Relaxed crystal structures

MgAuAs (Pnma), relaxed in r2SCAN+rVV10:
{"group": "Pnma", "cell": {"a": 7.178, "b": 4.572, "c": 6.942}, "sites": [["Mg", "4c", -0.0542, 0.25, 0.7005], ["Au", "4c", 0.1182, 0.25, 0.0601], ["As", "4c", 0.7161, 0.25, 0.0599]]}

MgAgAs (Pnma), relaxed in r2SCAN+rVV10:
{"group": "Pnma", "cell": {"a": 7.16, "b": 4.631, "c": 6.98}, "sites": [["Mg", "4c", -0.0739, 0.25, 0.6836], ["Ag", "4c", 0.0994, 0.25, 0.0743], ["As", "4c", 0.7199, 0.25, 0.0467]]}

NaHgAs (Pnma), relaxed in r2SCAN:
{"group": "Pnma", "cell": {"a": 7.647, "b": 4.523, "c": 8.032}, "sites": [["Na", "4c", 0.0115, 0.25, 0.6857], ["Hg", "4c", 0.1718, 0.25, 0.0838], ["As", "4c", 0.785, 0.25, 0.0988]]}

SrHg2As2 (P-3m1), relaxed in r2SCAN+rVV10:
{"group": "P-3m1", "cell": {"a": 4.491, "c": 7.371}, "sites": [["Sr", "1a", 0, 0, 0], ["Hg", "2d", "1/3", "2/3", 0.6514], ["As", "2d", "1/3", "2/3", 0.2503]]}

Na2AuInAs2 (P21/m), relaxed in r2SCAN+rVV10:
{"group": "P2_1/m", "cell": {"a": 7.813, "b": 4.444, "c": 7.705, "beta": 91.8}, "sites": [["Na", "2e", 0.029, 0.25, 0.658], ["Na", "2e", 0.4939, 0.25, 0.7751], ["In", "2e", 0.1508, 0.25, 0.0964], ["Au", "2e", 0.7174, 0.25, 0.4368], ["As", "2e", 0.7847, 0.25, 0.1002], ["As", "2e", 0.3075, 0.25, 0.4019]]}

NaHgAs (I4/mmm), relaxed in r2SCAN+rVV10:
{"group": "I4/mmm", "cell": {"a": 11.795, "c": 5.758}, "sites": [["Na", "8j", 0.1632, 0.5, 0], ["Hg", "8h", 0.1509, 0.1509, 0], ["As", "8i", 0.299, 0, 0]]}

NaHgAs (P63mc), relaxed in r2SCAN+rVV10:
{"group": "P6_3mc", "cell": {"a": 4.545, "c": 7.384}, "sites": [["Na", "2a", 0, 0, 0], ["Hg", "2b", "1/3", "2/3", 0.2946], ["As", "2b", "1/3", "2/3", 0.6943]]}

NaHgAs (F-43m), relaxed in r2SCAN+rVV10:
{"group": "F-43m", "cell": {"a": 6.529}, "sites": [["Na", "4a", 0, 0, 0], ["Hg", "4b", 0.5, 0.5, 0.5], ["As", "4c", 0.25, 0.25, 0.25]]}

SrCaAu2As2 (Pnnm), relaxed in r2SCAN+rVV10:
{"group": "Pnnm", "cell": {"a": 8.17, "b": 7.705, "c": 4.423}, "sites": [["Ca", "2a", 0, 0, 0], ["Sr", "2d", 0, 0.5, 0.5], ["Au", "4g", 0.253, 0.3328, 0], ["As", "4g", 0.2573, 0.6649, 0]]}

BaSrAu2As2 (Pnnm), relaxed in r2SCAN+rVV10:
{"group": "Pnnm", "cell": {"a": 8.75, "b": 7.833, "c": 4.505}, "sites": [["Sr", "2a", 0, 0, 0], ["Ba", "2d", 0, 0.5, 0.5], ["Au", "4g", 0.2515, 0.3325, 0], ["As", "4g", 0.2568, 0.6647, 0]]}

Ca2PtHgAs2 (Pmmn), relaxed in r2SCAN+rVV10:
{"group": "Pmmn", "origin": 2, "cell": {"a": 8.031, "b": 4.344, "c": 7.774}, "sites": [["Ca", "4f", -0.0073, 0.25, 0.782], ["Pt", "2a", 0.25, 0.25, 0.0709], ["As", "2a", 0.25, 0.25, 0.3872], ["Hg", "2b", 0.25, 0.75, 0.5789], ["As", "2b", 0.25, 0.75, 0.9142]]}

SrCaAu2As2 (P-3m1), relaxed in r2SCAN+rVV10:
{"group": "P-3m1", "cell": {"a": 4.434, "c": 8.146}, "sites": [["Sr", "1a", 0, 0, 0], ["Ca", "1b", 0, 0, 0.5], ["Au", "2d", "1/3", "2/3", 0.2675], ["As", "2d", "1/3", "2/3", 0.7428]]}

SrCaAu2As2 (Pmma), relaxed in r2SCAN+rVV10:
{"group": "Pmma", "cell": {"a": 8.165, "b": 4.438, "c": 7.684}, "sites": [["Ca", "2a", 0, 0, 0], ["Sr", "2d", 0, 0.5, 0.5], ["Au", "2e", 0.25, 0, 0.3298], ["As", "2e", 0.25, 0, 0.6705], ["Au", "2f", 0.25, 0.5, 0.8364], ["As", "2f", 0.25, 0.5, 0.1643]]}
